Relaxed structures: Ti(0001) on ThO2(111) (fluorite structure)

The metal film is strained to fit the substrate, and the learned potential PET-MAD placed it. DFT then relaxed the substrate's upper half and the film's two nearest planes, with the rest of the film rigid.

The substrate's slab alone (42 O and 21 Th atoms), relaxed in r2SCAN+rVV10:
63
Lattice="-1.9753 10.2637 0 -7.901 -6.8425 0 0 0 28.1686" pbc="T T F"
O -7.902 -4.561 5.5
O -5.927 -1.14 5.5
O -1.977 -1.14 5.5
O -7.902 2.282 5.5
O -3.952 2.282 5.5
O -5.927 5.703 5.5
O -1.977 5.703 5.5
Th -7.903 -2.28 6.263
Th -3.953 -2.28 6.263
Th -5.928 1.142 6.263
Th -1.977 1.142 6.263
Th -7.903 4.563 6.263
Th -3.953 4.563 6.263
Th -1.977 7.984 6.263
O -5.927 -3.421 7.082
O -7.902 0 7.082
O -3.952 0 7.082
O -0.001 0 7.082
O -5.927 3.421 7.082
O -1.977 3.421 7.082
O -3.952 6.842 7.082
O -7.901 -2.281 8.637
O -3.951 -2.281 8.637
O -5.926 1.14 8.637
O -1.975 1.14 8.637
O -7.901 4.561 8.637
O -3.951 4.561 8.637
O -1.975 7.983 8.637
Th -5.926 -3.421 9.46
Th -7.901 0 9.46
Th -3.95 0 9.46
Th 0 0 9.46
Th -5.926 3.421 9.46
Th -1.975 3.421 9.46
Th -3.951 6.843 9.46
O -7.901 -4.562 10.284
O -5.925 -1.141 10.284
O -1.975 -1.141 10.284
O -7.901 2.28 10.284
O -3.95 2.281 10.284
O -5.925 5.702 10.284
O -1.975 5.702 10.284
O -7.9 -6.842 11.839
O -5.925 -3.421 11.839
O -7.9 0.001 11.839
O -3.949 0.001 11.839
O -5.925 3.422 11.839
O -1.974 3.422 11.839
O -3.949 6.843 11.839
Th -7.901 -4.561 12.657
Th -5.926 -1.14 12.657
Th -1.975 -1.14 12.657
Th -7.901 2.282 12.657
Th -3.95 2.282 12.657
Th -5.926 5.703 12.657
Th -1.975 5.703 12.657
O -7.9 -2.28 13.42
O -3.95 -2.28 13.42
O -5.925 1.141 13.42
O -1.974 1.141 13.42
O -7.9 4.563 13.42
O -3.95 4.562 13.42
O -1.974 7.984 13.42

The strained film alone (52 Ti atoms), relaxed in r2SCAN+rVV10:
52
Lattice="-1.9753 10.2637 0 -7.901 -6.8425 0 0 0 28.1686" pbc="T T F"
Ti -6.548 -4.825 15.712
Ti -4.877 -2.457 15.712
Ti -7.764 -2.194 15.712
Ti -3.206 -0.088 15.712
Ti -6.092 0.175 15.712
Ti -8.979 0.438 15.712
Ti -1.534 2.28 15.712
Ti -4.421 2.543 15.712
Ti -7.308 2.807 15.712
Ti -2.75 4.912 15.712
Ti -5.637 5.175 15.712
Ti -3.965 7.544 15.712
Ti -2.294 9.912 15.712
Ti -5.02 -4.124 17.907
Ti -7.907 -3.861 17.907
Ti -3.348 -1.755 17.907
Ti -6.235 -1.492 17.907
Ti -1.677 0.613 17.907
Ti -4.564 0.877 17.907
Ti -7.451 1.14 17.907
Ti -2.893 3.245 17.907
Ti -5.779 3.508 17.907
Ti -8.666 3.772 17.907
Ti -1.221 5.614 17.907
Ti -4.108 5.877 17.907
Ti -2.437 8.245 17.907
Ti -6.539 -4.829 20.34
Ti -4.868 -2.46 20.34
Ti -7.755 -2.197 20.34
Ti -3.196 -0.091 20.34
Ti -6.083 0.172 20.34
Ti -8.97 0.435 20.34
Ti -1.525 2.277 20.34
Ti -4.412 2.54 20.34
Ti -7.299 2.803 20.34
Ti -2.74 4.909 20.34
Ti -5.627 5.172 20.34
Ti -3.956 7.541 20.34
Ti -2.285 9.909 20.34
Ti -5.02 -4.127 22.653
Ti -7.906 -3.864 22.653
Ti -3.348 -1.758 22.653
Ti -6.235 -1.495 22.653
Ti -1.677 0.61 22.653
Ti -4.564 0.873 22.653
Ti -7.451 1.137 22.653
Ti -2.892 3.242 22.653
Ti -5.779 3.505 22.653
Ti -8.666 3.768 22.653
Ti -1.221 5.611 22.653
Ti -4.108 5.874 22.653
Ti -2.436 8.242 22.653
